Relaxed structures from a DFT study of interstitial H in amorphous Ga-Zn oxide (Ga:Zn = 2:1)

They can include metastable forms and reference structures, such as a clean host or a free molecule. Learned potentials proposed many of the starting structures, and made any amorphous part.

A periodic cell (Ga48HO96Zn24, charge +1), relaxed in r2SCAN:
169
Lattice="12.9388 0 0 0 12.9388 0 0 0 12.9388" pbc="T T T"
Zn 0.603 2.977 0.09
O 1.302 8.852 0.136
O 7.461 1.21 0.197
O 3.955 5.471 0.256
O 4.338 8.34 0.321
Ga 5.601 4.627 0.366
O 9.087 4.77 0.395
Zn 3.781 12.687 0.511
Ga 9.203 0.892 0.706
Ga 5.289 9.786 0.918
O 7.044 9.153 1.026
O 11.712 10.123 1.038
Ga 10.256 6.034 1.149
Ga 1.007 7.416 1.233
O 6.265 6.118 1.322
O 5.456 3.168 1.443
O 1.901 12.413 1.369
Ga 6.264 1.533 1.54
O 10.409 2.107 1.453
Ga 4.401 6.912 1.465
Ga 10.624 11.611 1.564
O 9.682 7.704 1.667
O 4.938 0.336 1.871
O 0.493 2.528 1.945
H 8.757 10.075 1.948
O 2.564 7.162 2.185
O 12.439 7.482 2.24
Ga 11.113 8.794 2.231
O 12.108 12.6 2.196
Ga 11.912 1.521 2.305
Zn 7.806 7.735 2.254
O 9.138 12.734 2.262
O 10.88 5.026 2.502
O 9.56 10.231 2.477
O 4.802 9.844 2.678
O 2.94 4.161 2.824
Ga 0.836 11.961 2.814
O 7.145 1.47 3.226
Zn 4.427 3.143 3.248
Ga 1.223 3.587 3.242
Zn 6.435 5.383 3.17
O 1.123 10.13 3.183
Zn 3.03 10.076 3.283
O 4.756 6.587 3.354
Ga 2.65 5.882 3.525
O 8.161 6.192 3.621
Ga 7.907 12.74 3.615
O 0.857 5.304 3.71
Zn 4.735 12.774 3.743
Ga 9.611 4.98 3.812
Zn 12.287 6.428 3.961
O 7.547 8.895 3.987
O 11.333 9.32 4.049
O 11.792 1.772 4.14
Ga 5.992 9.921 4.13
O 6.48 11.7 4.105
O 5.86 4.01 4.265
Zn 9.951 1.828 4.417
O 3.366 11.621 4.382
O 8.981 3.418 4.532
Zn 9.443 9.751 4.47
O 0.883 12.711 4.506
O 4.728 1.623 4.615
Ga 6.521 2.404 4.747
Ga 0.162 9.395 4.651
O 1.43 2.788 4.89
O 8.94 0.342 5.042
O 10.758 5.846 5.011
Ga 4.704 7.172 5.117
Zn 7.727 7.355 5.207
O 0.485 7.672 5.214
Ga 0.31 1.328 5.259
O 3.056 6.343 5.309
O 4.812 9.019 5.3
Ga 2.183 11.778 5.795
O 0.881 10.416 6.026
O 6.149 6.675 6.104
O 9.023 10.657 6.086
Zn 3.751 1.639 6.272
Ga 1.649 6.833 6.409
O 9.206 7.944 6.442
O 7.142 2.276 6.451
Zn 8.813 3.333 6.518
Ga 9.932 6.243 6.535
Ga 1.233 3.607 6.594
Ga 9.084 12.416 6.633
O 2.111 0.541 6.677
O 8.387 5.202 6.723
O 12.796 2.287 6.862
O 0.606 5.325 6.976
O 2.944 3.187 7.139
Zn 4.151 9.303 7.172
O 3.432 11.066 7.172
O 10.681 12.755 7.417
Ga 6.768 5.669 7.521
Ga 9.187 9.472 7.496
O 2.43 8.11 7.551
Zn 0.981 9.396 7.645
O 4.931 0.856 7.731
O 9.857 2.481 7.816
O 7.646 12.63 7.815
Ga 6.712 1.318 7.947
Ga 11.445 1.493 7.997
O 10.704 5.681 8.09
O 5.734 4.394 8.305
O 2.988 5.631 8.346
O 12.759 7.793 8.32
Ga 3.875 4.089 8.45
Ga 12.511 6 8.419
O 10.682 10.027 8.414
Ga 4.141 12.255 8.376
O 12.807 0.183 8.527
Ga 1.544 0.796 8.456
O 4.856 8.157 8.567
O 7.731 9.756 8.572
Ga 11.674 11.662 8.7
O 7.597 6.679 8.864
Ga 3.359 7.226 9.074
O 0.184 10.384 9.102
Ga 7.274 11.418 9.198
Ga 9.334 6.203 9.315
Zn 6.615 8.293 9.3
Ga 11.779 8.89 9.43
O 2.683 12.646 9.438
O 1.525 2.296 9.546
O 5.415 11.458 9.48
O 7.292 2.059 9.588
Zn 9.521 2.907 9.693
O 11.454 2.138 9.822
O 10.273 7.669 9.861
O 12.878 5.27 10.048
O 4.191 3.133 10.062
Zn 6.126 3.55 10.085
Zn 1.73 11.065 10.146
Zn 12.937 3.295 10.258
O 10.951 12.197 10.336
O 9.115 4.709 10.369
O 3.188 9.833 10.568
O 7.912 12.065 10.757
Ga 2.805 2.269 10.903
O 2.894 6.897 10.855
O 6.262 9.202 11.027
Ga 4.869 10.44 10.953
Ga 11.248 0.827 11.248
Zn 7.784 0.987 11.167
O 11.861 9.03 11.286
Zn 9.594 11.3 11.368
O 9.641 1.823 11.68
O 6.536 4.479 11.736
Ga 10.214 8.07 11.679
O 1.997 3.692 11.849
Ga 12.458 5.652 11.813
O 8.358 7.151 11.836
O 0.725 11.408 11.804
Ga 8.162 5.325 11.864
Ga 2.573 5.456 11.985
Zn 2.864 8.536 11.963
O 2.755 0.876 12.135
O 9.22 9.579 12.066
O 12.043 3.898 12.183
Ga 7.563 8.791 12.235
O 12.743 1.201 12.342
O 11.116 6.653 12.529
Ga 12.867 9.935 12.533
Ga 1.157 0.007 12.681
O 4.814 11.141 12.693
Zn 10.327 3.355 12.872
O 1.002 6.042 12.86
O 10.237 12.456 12.885

A periodic cell (Ga48HO96Zn24, charge +1), relaxed in HSE06:
169
Lattice="12.9388 0 0 0 12.9388 0 0 0 12.9388" pbc="T T T"
Zn 0.584 2.975 0.087
O 1.298 8.823 0.127
O 7.478 1.203 0.206
O 3.932 5.439 0.219
Ga 5.57 4.586 0.338
O 4.339 8.322 0.333
O 9.084 4.774 0.381
Zn 3.788 12.683 0.512
Ga 9.2 0.865 0.734
Ga 5.29 9.765 0.924
O 7.042 9.133 1.026
O 11.727 10.12 1.045
Ga 10.243 6.034 1.141
Ga 1.012 7.389 1.221
O 6.22 6.056 1.297
O 10.408 2.087 1.449
O 5.421 3.119 1.399
Ga 4.401 6.869 1.442
O 1.902 12.431 1.373
Ga 6.271 1.515 1.539
Ga 10.642 11.607 1.577
O 9.711 7.713 1.671
O 4.957 0.314 1.87
O 0.482 2.54 1.947
H 8.784 10.105 1.967
O 2.567 7.117 2.16
Ga 11.147 8.789 2.234
O 12.119 12.6 2.199
Ga 11.916 1.517 2.301
O 12.464 7.479 2.251
Zn 7.863 7.804 2.3
O 9.139 12.723 2.29
O 10.854 5.029 2.494
O 9.586 10.237 2.493
O 4.819 9.863 2.682
O 2.936 4.155 2.84
Ga 0.849 11.97 2.821
O 7.14 1.471 3.232
Zn 4.434 3.134 3.215
Ga 1.221 3.589 3.244
Zn 6.444 5.396 3.15
O 1.14 10.143 3.192
O 4.763 6.599 3.343
Zn 3.05 10.092 3.298
Ga 2.651 5.876 3.526
O 8.159 6.216 3.618
Ga 7.904 12.749 3.635
O 0.862 5.301 3.718
Zn 4.744 12.779 3.75
Ga 9.611 5.003 3.818
Zn 12.309 6.443 3.987
O 7.563 8.922 4.01
O 11.361 9.315 4.049
O 11.778 1.756 4.129
Ga 6 9.931 4.136
O 6.486 11.705 4.127
O 5.871 3.999 4.218
Zn 9.937 1.839 4.403
O 3.357 11.642 4.384
O 9.005 3.443 4.548
Zn 9.484 9.763 4.491
O 0.877 12.718 4.511
O 4.722 1.629 4.618
Ga 0.186 9.397 4.652
Ga 6.501 2.405 4.75
O 1.405 2.789 4.887
O 10.75 5.883 5.008
O 8.937 0.353 5.055
Ga 4.711 7.174 5.1
Ga 0.291 1.332 5.247
Zn 7.724 7.368 5.22
O 0.506 7.681 5.235
O 3.061 6.359 5.296
O 4.823 9.017 5.294
Ga 2.186 11.785 5.802
O 0.887 10.422 6.025
O 6.144 6.678 6.1
O 9.048 10.669 6.099
Zn 3.745 1.641 6.283
Ga 1.67 6.821 6.424
O 7.128 2.281 6.451
Zn 8.796 3.346 6.529
Ga 9.927 6.257 6.536
O 9.206 7.958 6.451
Ga 1.22 3.599 6.591
Ga 9.076 12.425 6.642
O 2.117 0.536 6.686
O 8.383 5.222 6.726
O 12.784 2.282 6.848
O 0.607 5.322 6.983
O 2.935 3.204 7.126
Zn 4.149 9.303 7.164
O 3.449 11.072 7.163
Ga 6.765 5.685 7.521
Ga 9.189 9.483 7.505
O 10.649 12.763 7.459
O 2.423 8.117 7.557
Zn 0.957 9.388 7.637
O 4.923 0.852 7.737
O 9.867 2.506 7.823
O 7.628 12.631 7.807
Ga 6.7 1.316 7.944
Ga 11.439 1.495 7.993
O 10.697 5.705 8.088
O 5.723 4.415 8.297
O 2.993 5.652 8.313
O 12.751 7.793 8.334
Ga 3.867 4.106 8.432
Ga 12.503 6.004 8.416
O 10.68 10.028 8.429
Ga 4.141 12.25 8.379
O 12.799 0.173 8.494
Ga 1.538 0.77 8.456
O 4.851 8.161 8.567
O 7.727 9.77 8.565
Ga 11.667 11.664 8.718
O 7.596 6.69 8.861
Ga 3.356 7.233 9.068
O 0.179 10.382 9.105
Ga 7.266 11.426 9.194
Ga 9.328 6.215 9.319
Zn 6.609 8.306 9.297
Ga 11.778 8.894 9.441
O 2.676 12.623 9.432
O 1.53 2.27 9.533
O 5.413 11.46 9.491
O 7.255 2.044 9.587
Zn 9.557 2.927 9.702
O 11.479 2.137 9.813
O 10.273 7.669 9.869
O 4.166 3.158 10.049
O 12.858 5.268 10.043
Zn 6.107 3.547 10.069
Zn 1.733 11.044 10.157
Zn 0.023 3.298 10.251
O 9.105 4.721 10.364
O 10.974 12.193 10.364
O 3.201 9.826 10.582
O 7.923 12.071 10.74
O 2.884 6.884 10.838
Ga 2.801 2.266 10.891
O 6.266 9.201 11.036
Ga 4.876 10.438 10.962
Ga 11.259 0.84 11.236
Zn 7.793 0.99 11.163
O 11.859 9.032 11.293
Zn 9.589 11.306 11.382
O 9.65 1.819 11.655
O 6.533 4.462 11.726
Ga 10.214 8.069 11.68
O 1.962 3.685 11.814
Ga 12.438 5.64 11.808
O 8.354 7.144 11.839
O 0.747 11.393 11.825
Ga 8.147 5.322 11.86
Ga 2.55 5.444 11.96
Zn 2.874 8.518 11.963
O 2.761 0.876 12.125
O 9.216 9.57 12.062
O 12.025 3.893 12.184
Ga 7.566 8.78 12.238
O 12.748 1.189 12.339
O 11.112 6.653 12.53
Ga 12.875 9.923 12.538
Ga 1.167 0.004 12.677
O 4.817 11.122 12.704
O 0.987 6.029 12.84
Zn 10.308 3.341 12.876
O 10.221 12.44 12.911

A periodic cell (Ga48HO96Zn24, charge +1), relaxed in r2SCAN:
169
Lattice="12.9388 0 0 0 12.9388 0 0 0 12.9388" pbc="T T T"
O 7.468 1.241 0.13
Zn 0.474 3 0.073
O 3.791 5.415 0.133
Ga 5.406 4.511 0.22
O 1.275 8.842 0.207
O 10.003 12.3 0.175
O 4.302 8.302 0.279
Zn 3.744 12.699 0.473
Ga 9.251 0.997 0.589
O 8.845 4.928 0.554
Zn 10.462 3.823 0.667
O 6.949 9.41 0.853
Ga 5.155 9.815 0.865
O 11.692 10.103 1.129
O 5.201 3.005 1.222
O 6.09 5.939 1.174
O 10.58 2.076 1.329
Ga 1.052 7.345 1.252
Ga 6.178 1.476 1.377
Ga 9.854 6.285 1.355
Ga 4.393 6.834 1.389
O 1.892 12.453 1.36
Ga 10.624 11.569 1.705
O 4.992 0.183 1.809
O 0.541 2.541 1.938
O 9.755 8.022 1.914
O 2.607 7.092 2.173
Zn 8.223 9.143 2.214
O 12.133 12.561 2.215
Ga 11.999 1.481 2.294
O 10.744 4.996 2.344
Ga 11.41 8.74 2.34
O 12.593 7.388 2.407
O 9.084 0.429 2.505
O 4.799 9.831 2.651
O 2.987 4.168 2.837
Ga 0.888 11.948 2.827
H 7.962 1.429 2.9
O 9.368 10.763 2.906
Zn 6.574 5.488 3
O 7.021 1.694 3.087
Zn 4.53 3.193 3.142
Ga 1.291 3.574 3.248
O 1.177 10.111 3.21
O 4.818 6.612 3.314
Zn 3.08 10.078 3.339
O 8.34 6.072 3.543
Ga 2.727 5.873 3.567
Ga 8.239 12.148 3.633
Zn 4.831 12.816 3.729
O 0.935 5.273 3.798
Ga 9.684 4.824 3.852
O 7.56 8.989 4.047
O 6.518 11.673 4.031
O 11.756 1.74 4.104
O 5.942 4.098 4.136
O 11.48 9.324 4.108
Ga 5.95 9.922 4.137
Zn 9.866 1.551 4.152
Zn 12.456 6.44 4.226
O 3.385 11.701 4.333
O 9.073 3.244 4.536
O 0.882 12.704 4.51
O 4.776 1.68 4.587
Ga 0.317 9.367 4.731
Zn 9.682 9.68 4.688
Ga 6.539 2.51 4.751
O 1.4 2.744 4.885
O 10.845 5.735 5.016
Zn 7.832 7.292 4.97
O 8.853 0.2 5.077
Ga 4.79 7.174 5.067
Ga 0.247 1.314 5.231
O 3.151 6.344 5.337
O 4.745 9.032 5.256
O 0.62 7.667 5.38
Ga 2.231 11.822 5.781
O 6.273 6.754 6.026
O 0.922 10.47 6.066
Zn 3.734 1.704 6.225
O 9.054 10.634 6.184
O 9.313 7.958 6.336
O 7.151 2.291 6.445
Zn 8.901 3.237 6.516
Ga 9.931 6.206 6.495
Ga 1.171 3.582 6.577
O 8.417 5.131 6.623
Ga 1.839 6.727 6.599
O 2.122 0.567 6.676
Ga 9.04 12.397 6.713
O 12.742 2.26 6.839
O 0.574 5.299 7.027
O 2.932 3.289 7.056
Zn 4.148 9.328 7.141
O 3.506 11.115 7.097
Ga 6.819 5.672 7.413
Ga 9.179 9.403 7.546
O 10.605 12.767 7.542
O 2.428 8.227 7.595
O 4.872 0.914 7.716
Zn 0.908 9.393 7.652
O 7.559 12.604 7.822
Ga 6.665 1.317 7.921
Ga 11.426 1.516 8.036
O 9.839 2.505 7.958
O 10.674 5.686 8.083
O 5.683 4.49 8.223
O 2.945 5.806 8.198
Ga 4.126 12.29 8.345
Ga 1.516 0.756 8.435
Ga 3.823 4.225 8.361
O 12.743 7.802 8.37
Ga 12.468 6.015 8.452
O 4.869 8.148 8.505
O 10.629 10.01 8.517
O 12.767 0.183 8.563
O 7.698 9.711 8.565
O 7.656 6.671 8.77
Ga 11.624 11.663 8.782
Ga 3.32 7.373 9.098
O 0.134 10.385 9.13
Ga 7.223 11.37 9.195
Ga 9.341 6.174 9.348
Zn 6.606 8.228 9.251
O 1.546 2.303 9.434
O 2.647 12.594 9.417
Ga 11.768 8.884 9.496
O 5.362 11.447 9.453
O 7.147 2.03 9.575
O 11.559 2.239 9.848
Zn 9.611 2.958 9.864
O 10.3 7.614 9.927
O 4.084 3.332 10.031
Zn 6.064 3.575 9.985
O 12.751 5.344 10.135
Zn 1.702 11.023 10.141
Zn 0.111 3.404 10.245
O 9.093 4.739 10.464
O 3.121 9.701 10.46
O 11.007 12.193 10.468
O 7.879 12.012 10.74
Ga 2.773 2.306 10.834
O 2.775 6.904 10.8
O 6.176 9.17 10.941
Ga 4.776 10.388 10.871
Zn 7.756 0.952 11.088
Ga 11.299 0.922 11.188
O 11.846 9.021 11.354
Zn 9.562 11.345 11.436
O 9.615 1.658 11.602
O 1.78 3.694 11.694
O 6.46 4.451 11.655
Ga 10.164 8.081 11.717
O 8.27 7.175 11.847
O 0.763 11.375 11.843
Ga 8.045 5.342 11.912
Ga 2.414 5.449 11.887
Ga 12.256 5.705 11.919
Zn 2.799 8.512 11.971
O 9.172 9.582 12.04
O 2.743 0.924 12.085
Ga 7.489 8.837 12.141
O 11.887 3.973 12.331
O 12.737 1.194 12.354
Ga 12.853 9.933 12.581
O 4.616 11.102 12.594
Ga 1.164 0.019 12.655
O 10.962 6.738 12.737
O 0.901 6.061 12.834

A periodic cell (Ga48HO96Zn24, charge +1), relaxed in HSE06:
169
Lattice="12.9388 0 0 0 12.9388 0 0 0 12.9388" pbc="T T T"
O 7.467 1.248 0.131
Zn 0.472 2.993 0.074
O 3.799 5.413 0.116
Ga 5.411 4.513 0.213
O 1.275 8.819 0.193
O 9.982 12.29 0.199
O 4.308 8.3 0.295
O 8.858 4.937 0.534
Zn 3.751 12.697 0.473
Ga 9.241 0.99 0.599
Zn 10.464 3.814 0.691
O 6.962 9.394 0.852
Ga 5.173 9.805 0.869
O 11.702 10.085 1.123
O 5.199 3.006 1.206
O 6.078 5.926 1.188
Ga 1.056 7.33 1.242
O 10.581 2.059 1.328
Ga 9.872 6.29 1.319
Ga 6.182 1.488 1.378
Ga 4.391 6.822 1.387
O 1.892 12.46 1.361
Ga 10.648 11.546 1.694
O 4.991 0.205 1.807
O 0.527 2.546 1.945
O 9.764 8.013 1.91
O 2.605 7.064 2.159
Zn 8.236 9.138 2.218
O 12.138 12.551 2.212
Ga 11.999 1.469 2.293
O 10.721 5.01 2.344
Ga 11.417 8.727 2.335
O 12.602 7.384 2.398
O 9.035 0.465 2.512
O 4.814 9.846 2.652
O 2.977 4.16 2.847
Ga 0.896 11.953 2.831
H 7.931 1.423 2.908
O 9.381 10.783 2.902
Zn 6.566 5.489 3.019
O 7.002 1.73 3.092
Zn 4.524 3.186 3.122
O 1.19 10.12 3.214
Ga 1.284 3.573 3.252
O 4.805 6.617 3.315
Zn 3.097 10.092 3.348
Ga 2.727 5.866 3.566
O 8.316 6.082 3.583
Ga 8.246 12.155 3.633
Zn 4.835 12.819 3.726
O 0.937 5.27 3.799
Ga 9.674 4.854 3.858
O 7.57 9.007 4.048
O 6.529 11.677 4.031
Zn 9.847 1.571 4.14
O 11.746 1.709 4.098
O 5.914 4.095 4.14
O 11.492 9.324 4.095
Ga 5.96 9.929 4.136
Zn 12.466 6.443 4.23
O 3.385 11.71 4.341
O 9.103 3.27 4.549
O 0.882 12.71 4.509
O 4.757 1.678 4.593
Ga 0.325 9.371 4.722
Zn 9.708 9.717 4.683
Ga 6.499 2.511 4.76
O 1.375 2.749 4.887
O 10.838 5.762 5.015
Zn 7.827 7.322 4.996
O 8.879 0.187 5.076
Ga 4.787 7.173 5.064
Ga 0.234 1.314 5.225
O 3.144 6.358 5.328
O 4.763 9.03 5.253
O 0.621 7.676 5.382
Ga 2.231 11.823 5.785
O 6.262 6.75 6.029
O 0.926 10.468 6.058
Zn 3.722 1.695 6.237
O 9.079 10.637 6.192
O 7.145 2.281 6.438
O 9.306 7.958 6.358
Zn 8.887 3.244 6.522
Ga 9.927 6.211 6.497
Ga 1.162 3.575 6.579
O 8.417 5.141 6.65
Ga 1.838 6.725 6.595
O 2.117 0.558 6.683
Ga 9.043 12.398 6.715
O 12.738 2.251 6.837
O 0.58 5.296 7.036
O 2.92 3.287 7.058
Zn 4.143 9.325 7.136
O 3.506 11.114 7.097
Ga 6.814 5.68 7.419
O 2.422 8.217 7.598
Zn 0.901 9.388 7.643
Ga 9.185 9.409 7.551
O 10.588 12.77 7.572
O 4.871 0.898 7.712
O 7.556 12.604 7.813
Ga 6.657 1.311 7.917
Ga 11.42 1.513 8.037
O 9.849 2.517 7.96
O 10.674 5.703 8.082
O 5.678 4.495 8.22
O 2.952 5.799 8.186
Ga 4.123 12.282 8.348
Ga 1.509 0.742 8.437
Ga 3.823 4.22 8.352
O 12.744 7.798 8.377
Ga 12.465 6.016 8.452
O 4.859 8.152 8.51
O 10.634 10.01 8.519
O 12.759 0.179 8.552
O 7.699 9.723 8.557
O 7.646 6.674 8.778
Ga 11.621 11.664 8.798
Ga 3.322 7.357 9.088
O 0.136 10.384 9.126
Zn 6.6 8.243 9.245
Ga 7.219 11.377 9.186
Ga 9.334 6.183 9.34
O 1.548 2.285 9.436
O 2.642 12.584 9.409
Ga 11.772 8.887 9.492
O 5.363 11.449 9.457
O 7.115 2.017 9.572
O 11.566 2.23 9.85
Zn 9.638 2.969 9.867
O 10.296 7.619 9.916
O 4.073 3.329 10.021
Zn 6.052 3.574 9.985
O 12.739 5.332 10.129
Zn 0.121 3.396 10.235
Zn 1.704 11.016 10.15
O 9.091 4.746 10.449
O 3.135 9.718 10.486
O 11.02 12.189 10.487
O 7.883 12.019 10.723
Ga 2.772 2.303 10.832
O 2.782 6.893 10.79
O 6.184 9.175 10.947
Ga 4.789 10.396 10.883
Zn 7.753 0.956 11.086
Ga 11.301 0.921 11.192
O 11.849 9.019 11.345
Zn 9.552 11.355 11.444
O 9.617 1.646 11.603
O 1.782 3.691 11.69
O 6.464 4.459 11.652
Ga 10.169 8.083 11.7
O 8.277 7.173 11.846
Ga 8.052 5.341 11.899
Ga 2.418 5.444 11.882
Ga 12.261 5.693 11.913
O 0.769 11.366 11.857
Zn 2.817 8.5 11.968
O 9.176 9.576 12.029
O 2.744 0.918 12.077
Ga 7.498 8.832 12.14
O 11.886 3.975 12.348
O 12.744 1.185 12.351
Ga 12.863 9.917 12.574
O 4.64 11.098 12.607
Ga 1.17 0.015 12.653
O 10.972 6.741 12.715
O 0.904 6.054 12.82

A periodic cell (Ga48HO96Zn24, charge +1), relaxed in r2SCAN:
169
Lattice="12.9388 0 0 0 12.9388 0 0 0 12.9388" pbc="T T T"
Zn 0.543 2.949 0.089
O 7.455 1.23 0.166
O 3.864 5.418 0.23
O 1.295 8.816 0.151
Ga 5.493 4.535 0.29
O 4.265 8.297 0.34
O 9.041 4.76 0.422
Zn 3.791 12.663 0.494
Ga 9.171 0.824 0.706
Ga 5.26 9.745 0.855
O 6.976 9.084 0.973
O 11.729 10.092 1.036
O 6.195 5.983 1.193
Ga 10.191 6.043 1.166
O 5.294 3.059 1.339
Ga 0.991 7.399 1.266
O 1.895 12.398 1.374
Ga 6.237 1.512 1.494
O 10.354 2.052 1.487
Ga 4.396 6.846 1.458
Ga 10.554 11.524 1.622
O 9.73 7.747 1.674
O 4.993 0.238 1.849
O 0.473 2.462 1.933
O 2.545 7.08 2.231
O 9.006 12.628 2.219
O 12.069 12.557 2.205
Ga 11.882 1.466 2.296
Zn 7.94 8.041 2.315
Ga 11.137 8.834 2.322
O 12.489 7.535 2.38
O 10.845 5.043 2.51
O 4.803 10.004 2.595
O 9.896 10.214 2.789
Ga 0.793 11.943 2.8
O 2.89 4.186 2.851
Zn 6.524 5.509 3.058
O 1.194 10.113 3.13
Zn 3.055 10.238 3.131
O 7.119 1.538 3.191
Zn 4.444 3.238 3.189
Ga 1.213 3.493 3.24
O 4.992 6.832 3.27
Ga 2.457 5.862 3.602
O 8.21 6.319 3.618
Ga 7.861 12.828 3.613
Zn 4.759 12.878 3.749
Ga 9.601 5.049 3.838
O 0.743 5.171 3.769
O 7.37 8.973 4.016
O 11.789 1.723 4.133
O 5.911 4.106 4.131
Zn 12.308 6.433 4.066
Ga 5.814 10.015 4.144
O 6.506 11.738 4.213
O 11.685 9.171 4.296
Zn 8.866 10.173 4.328
Zn 9.961 1.911 4.417
O 3.45 11.663 4.379
O 8.961 3.473 4.545
O 0.889 12.639 4.512
O 4.736 1.725 4.602
H 11.261 9.983 4.597
Ga 6.534 2.521 4.709
Ga 0.583 9.225 4.672
O 1.438 2.696 4.884
O 8.948 0.398 5.022
Ga 4.741 7.194 5.033
O 10.756 5.879 5.061
Zn 7.725 7.414 5.208
O 0.817 7.508 5.22
Ga 0.299 1.253 5.253
O 3.189 6.206 5.283
O 4.697 9.044 5.279
Ga 2.285 11.777 5.804
O 1.064 10.357 6.03
O 6.146 6.764 6.116
O 9.077 10.724 6.09
Zn 3.738 1.685 6.253
O 7.12 2.326 6.424
Zn 8.807 3.356 6.545
O 9.156 7.949 6.487
Ga 1.171 3.549 6.566
Ga 9.891 6.262 6.573
Ga 1.911 6.653 6.59
Ga 9.059 12.493 6.635
O 2.124 0.538 6.674
O 8.352 5.214 6.715
O 12.749 2.244 6.825
O 0.609 5.267 7.01
O 2.903 3.226 7.116
O 3.554 11.114 7.145
Zn 4.178 9.316 7.176
Ga 6.744 5.721 7.508
Ga 9.2 9.498 7.472
O 10.647 12.758 7.453
O 2.474 8.163 7.594
Zn 0.964 9.348 7.655
O 4.898 0.929 7.75
O 9.841 2.478 7.833
O 7.601 12.667 7.786
Ga 6.687 1.364 7.919
Ga 11.432 1.48 8.002
O 10.673 5.661 8.111
O 3.006 5.769 8.179
O 5.676 4.449 8.266
O 12.746 7.77 8.311
Ga 3.822 4.162 8.396
Ga 12.484 5.978 8.414
O 10.692 10.016 8.406
Ga 4.172 12.294 8.384
O 12.803 0.152 8.493
Ga 1.545 0.748 8.455
O 7.739 9.799 8.539
O 4.905 8.175 8.571
Ga 11.667 11.646 8.716
O 7.594 6.668 8.882
Ga 3.38 7.319 9.107
O 0.181 10.362 9.097
Ga 7.279 11.45 9.186
Zn 6.667 8.314 9.284
Ga 9.32 6.193 9.365
Ga 11.773 8.868 9.433
O 2.683 12.603 9.437
O 1.516 2.262 9.516
O 5.423 11.476 9.49
O 7.245 2.082 9.567
Zn 9.549 2.928 9.713
O 11.471 2.127 9.819
O 10.282 7.652 9.878
O 4.105 3.26 10.048
Zn 6.073 3.572 10.025
O 12.85 5.263 10.061
Zn 1.74 11.009 10.133
Zn 0.013 3.292 10.261
O 9.101 4.696 10.41
O 10.971 12.174 10.361
O 3.185 9.727 10.497
O 7.943 12.103 10.727
O 2.853 6.852 10.822
Ga 2.78 2.279 10.884
Ga 4.85 10.394 10.902
O 6.261 9.188 11.009
Zn 7.779 1.023 11.139
Ga 11.247 0.819 11.247
O 11.873 9.016 11.285
Zn 9.585 11.297 11.391
O 9.648 1.804 11.675
O 6.5 4.416 11.699
Ga 10.226 8.068 11.697
O 1.888 3.676 11.798
Ga 12.404 5.625 11.831
O 8.354 7.118 11.82
O 0.778 11.368 11.807
Ga 8.098 5.301 11.896
Ga 2.495 5.432 11.972
Zn 2.835 8.494 11.959
O 9.203 9.559 12.031
O 2.762 0.885 12.126
O 11.98 3.876 12.207
Ga 7.559 8.752 12.216
O 12.741 1.166 12.341
Ga 12.87 9.918 12.542
O 11.096 6.651 12.565
O 4.746 11.093 12.633
Ga 1.171 12.925 12.667
Zn 10.268 3.331 12.919
O 0.949 6.031 12.876
O 10.23 12.404 12.924
